Cubic Ag2MgZnH6 from first principles

Ag2MgZnH6 was modelled from RbMgH3 (Pm-3m; itself a randomly generated crystal) by replacing 50% of the Mg by Zn in an ordered pattern, then replacing Rb by Ag.

How was it computed?
GPAW relaxed the cell in PBEsol, with GPAW's PBE PAW data sets, plane waves to 550 eV, Gaussian smearing of 0.1 eV. A copy was also relaxed with the machine-learned potential PET-OMat-S.

Computing times, on virtual CPUs of a shared server
Method | k-points | One run
PBEsol (GPAW) | 7×7×7 | 52 s on 2 CPUs
PET-OMat-S | n/a | under 1 s on 1 CPU
One run is the wall time to compute the 10-atom cell from scratch, at fixed geometry with those k-points, plus any analysis of its bands, orbitals and charges, which differs between methods.

A machine-learned potential finds that this structure, once disturbed, distorts and gains at least 280 meV per atom. The density of states is a broadened average over interpolated bands, and can be 20% or more from the value at the Fermi level itself.

Where are the atoms?
data_Ag2MgZnH6
_symmetry_space_group_name_H-M 'Fm-3m'
_symmetry_Int_Tables_number 225
_cell_length_a 7.321
_cell_length_b 7.321
_cell_length_c 7.321
_cell_angle_alpha 90
_cell_angle_beta 90
_cell_angle_gamma 90
loop_
_atom_site_label
_atom_site_fract_x
_atom_site_fract_y
_atom_site_fract_z
H1 0 0 0.2568
Zn1 0 0 0.5
Mg1 0 0 0
Ag1 0.25 0.25 0.25

What does the calculation predict?
Property | Method and value
Formation energy (eV/atom) | PBEsol gives 0.439, PET-OMat-S gives 0.401
Volume per atom (Å³) | PBEsol gives 9.81, PET-OMat-S gives 10.29
Density of states at E_F (states/eV per atom) | PBEsol gives 0.07

It has no band gap in PBEsol.

What is known of its stability?
At 0 K, PET-OMat-S finds it unstable, with imaginary vibration at the zone centre (down to 855i cm⁻¹). In PBEsol it is unstable against its elements.